Relaxed structures from a DFT study of the aqueous equilibrium [Hf(H2O)8]⁴⁺ + F⁻ ⇌ [HfF(H2O)7]³⁺ + H2O

They can include metastable forms and fragments. Learned potentials proposed many of the starting structures.

A dissolved species (1 F, 14 H, 1 Hf and 7 O atoms, charge +3, singlet), relaxed in B3LYP-D4 in a continuum of water:
23
pbc="F F F"
Hf 0.381 -0.036 -0.059
F 2.197 -0.64 -0.493
O -1.083 0.338 1.69
O -1.572 0.634 -0.923
O 0.93 1.393 -1.734
O 0.969 1.923 0.819
O 0.16 -1.182 -2.012
O 1.363 -0.54 1.901
O -0.424 -2.044 0.441
H -1.859 -0.242 1.776
H -1.4 1.246 1.834
H -1.715 0.752 -1.877
H -2.428 0.402 -0.523
H 0.436 2.224 -1.846
H 0.975 0.983 -2.615
H 0.709 2.784 0.448
H 1.015 2.028 1.785
H -0.717 -1.46 -2.328
H 0.763 -1.932 -2.154
H 0.842 -0.665 2.711
H 2.12 -1.149 1.927
H -1.068 -2.5 -0.128
H -0.594 -2.317 1.359

A dissolved species (1 F, 16 H, 1 Hf and 8 O atoms, charge +3, singlet), relaxed in B3LYP-D4 in a continuum of water:
26
pbc="F F F"
Hf 0.137 0.187 0.048
F 1.298 1.795 0.169
O 2.315 -0.373 -0.676
O -1.738 -0.528 -1.191
O 0.304 0.782 -2.148
O -1.422 -0.932 1.324
O -1.376 1.886 -0.197
O -0.297 1.204 2.117
O 0.337 -1.955 -0.709
O 1.408 -0.698 1.69
H 2.39 -0.85 -1.519
H 2.871 0.42 -0.762
H -1.879 -0.159 -2.079
H -2.597 -0.474 -0.739
H 0.419 0.065 -2.796
H 1 1.433 -2.342
H -1.643 -1.85 1.094
H -1.339 -0.905 2.291
H -1.102 2.76 0.128
H -1.763 2.032 -1.077
H 0.298 1.955 2.281
H -1.196 1.53 2.294
H 0.943 -2.579 -0.276
H -0.487 -2.431 -0.908
H 2.103 -1.334 1.451
H 1.018 -0.981 2.533

A dissolved species (1 F, 12 H, 1 Hf and 6 O atoms, charge +3, singlet), relaxed in B3LYP-D4 in a continuum of water:
20
pbc="F F F"
Hf 0.262 0.312 0.115
F 1.457 1.764 0.576
O 1.844 -0.885 -0.862
O -1.259 1.918 -0.149
O -1.103 -1.327 -0.459
O -1.06 0.327 1.872
O 0.232 0.767 -2.038
O 1.299 -0.847 1.693
H -1.094 -1.802 -1.307
H 0.913 0.542 -2.694
H -1.139 -0.415 2.496
H -2.174 1.688 -0.394
H 1.39 -1.815 1.638
H 1.71 -1.438 -1.651
H -1.025 2.725 -0.64
H 1.256 -0.607 2.635
H 2.623 -1.225 -0.389
H -0.505 1.202 -2.499
H -1.868 0.864 1.936
H -1.761 -1.746 0.121

A dissolved species (1 F, 16 H, 1 Hf and 8 O atoms, charge +3, singlet), relaxed in B3LYP-D4 in a continuum of water:
26
pbc="F F F"
Hf -0.144 -0.165 -0.093
F -1.453 -1.597 -0.519
O 1.658 0.89 -1.058
O -1.099 1.018 -1.758
O 0.442 -1.039 -2.18
O 1.641 0.21 1.417
O -2.331 0.578 0.425
O -0.649 -0.909 2.004
O 1.115 -2.057 0.171
O -0.211 1.898 0.884
H 1.699 0.985 -2.024
H 1.962 1.735 -0.685
H -0.583 1.356 -2.508
H -1.769 1.682 -1.528
H -0.187 -1.719 -2.475
H 1.327 -1.429 -2.281
H 2.54 0.059 1.079
H 1.598 -0.239 2.278
H -2.964 -0.159 0.398
H -2.464 1.02 1.28
H -0.886 -0.234 2.665
H -1.361 -1.571 2.032
H 0.79 -2.86 -0.272
H 1.372 -2.324 1.069
H -0.67 2.633 0.444
H 0.629 2.24 1.232

A dissolved species with 12 outer waters (1 F, 38 H, 1 Hf and 19 O atoms, charge +3, singlet), relaxed in B3LYP-D4 in a continuum of water:
59
pbc="F F F"
Hf 1.281 -0.714 0.151
F 3.105 -1.465 -0.156
O -0.264 -0.229 1.786
O -0.607 0.01 -0.839
O 1.976 0.636 -1.521
O 2.023 1.17 1.019
O 1.168 -1.893 -1.8
O 2.12 -1.345 2.145
O 0.301 -2.624 0.619
H -1.145 -0.619 1.598
H -0.448 0.713 2.037
H -0.728 0.056 -1.829
H -1.451 -0.342 -0.448
H 1.872 1.615 -1.449
H 1.851 0.395 -2.471
H 1.945 2.016 0.503
H 1.92 1.416 1.98
H 0.338 -2.196 -2.256
H 1.808 -2.619 -1.858
H 1.837 -1.033 3.056
H 3.08 -1.476 2.158
H -0.47 -2.964 0.087
H 0.114 -2.857 1.572
O 1.544 -0.465 4.565
H 0.666 -0.682 4.916
H 1.503 0.495 4.338
O -1.091 -2.557 -3.114
H -1.255 -1.63 -3.409
H -1 -3.093 -3.917
O -3.143 4.04 -1.457
H -3.997 3.599 -1.326
H -3.056 4.12 -2.421
O -1.902 -3.413 -0.683
H -1.735 -3.207 -1.634
H -2.201 -4.334 -0.641
O -0.995 0.119 -3.471
H -0.105 0.251 -3.878
H -1.577 0.804 -3.834
O 1.577 3.159 -0.693
H 0.597 3.268 -0.586
H 1.973 4.038 -0.789
O -0.896 2.342 2.419
H -1.032 2.654 1.486
H -1.744 2.451 2.875
O 1.55 2.042 3.501
H 0.647 2.35 3.247
H 2.039 2.819 3.81
O 1.631 0.222 -4.197
H 1.966 -0.608 -4.575
H 2.014 0.927 -4.743
O -1.029 2.815 -0.228
H -0.986 1.876 -0.501
H -1.802 3.215 -0.696
O -2.589 -1.107 0.567
H -2.576 -2.012 0.174
H -3.513 -0.818 0.59
O -0.209 -3.348 3.133
H -1.15 -3.245 3.349
H 0.248 -2.739 3.736

A dissolved species with 12 outer waters (1 F, 38 H, 1 Hf and 19 O atoms, charge +3, singlet), relaxed in B3LYP-D4 in a continuum of water:
59
pbc="F F F"
Hf 1.244 -0.53 -0.122
F 3.045 -1.42 -0.258
O -0.355 0.073 1.345
O -0.447 0.371 -1.293
O 2.237 0.726 -1.759
O 2.045 1.305 0.767
O 1.155 -1.645 -2.127
O 1.908 -1.127 1.955
O 0.157 -2.399 0.226
H -1.217 -0.407 1.418
H -0.546 1.021 1.568
H -0.346 0.464 -2.284
H -1.357 -0.016 -1.15
H 2.138 1.712 -1.72
H 1.983 0.443 -2.653
H 2.057 2.152 0.251
H 1.883 1.54 1.731
H 0.3 -2.093 -2.319
H 1.878 -2.312 -2.271
H 1.338 -1.175 2.766
H 2.612 -1.788 2.032
H -0.439 -2.734 -0.494
H -0.223 -2.677 1.107
O -0.899 2.654 1.953
H -0.937 2.986 1.018
H -1.776 2.809 2.334
O 3.338 -3.206 -2.29
H 3.236 -4.145 -2.069
H 3.57 -2.768 -1.448
O -2.713 -1.27 1.629
H -2.29 -2.071 2.02
H -3.326 -0.928 2.297
O 0.38 -1.339 4.17
H 0.848 -1.562 4.991
H -0.165 -0.565 4.384
O 1.855 3.262 -1.043
H 2.317 4.102 -1.182
H 0.881 3.445 -0.995
O -0.943 -3.112 2.542
H -0.488 -2.613 3.261
H -0.962 -4.043 2.811
O -0.79 3.14 -0.698
H -1.502 3.563 -1.236
H -0.78 2.19 -0.942
O -0.291 0.692 -3.927
H 0.237 0.003 -4.362
H 0.144 1.525 -4.171
O 1.496 2.114 3.21
H 1.353 1.376 3.823
H 0.595 2.407 2.945
O -2.735 4.402 -2.157
H -2.645 4.288 -3.117
H -3.635 4.094 -1.961
O -1.294 -2.845 -1.972
H -2.025 -2.21 -1.784
H -1.695 -3.665 -2.298
O -2.824 -0.812 -1.034
H -3.633 -0.381 -1.347
H -2.949 -0.998 -0.072
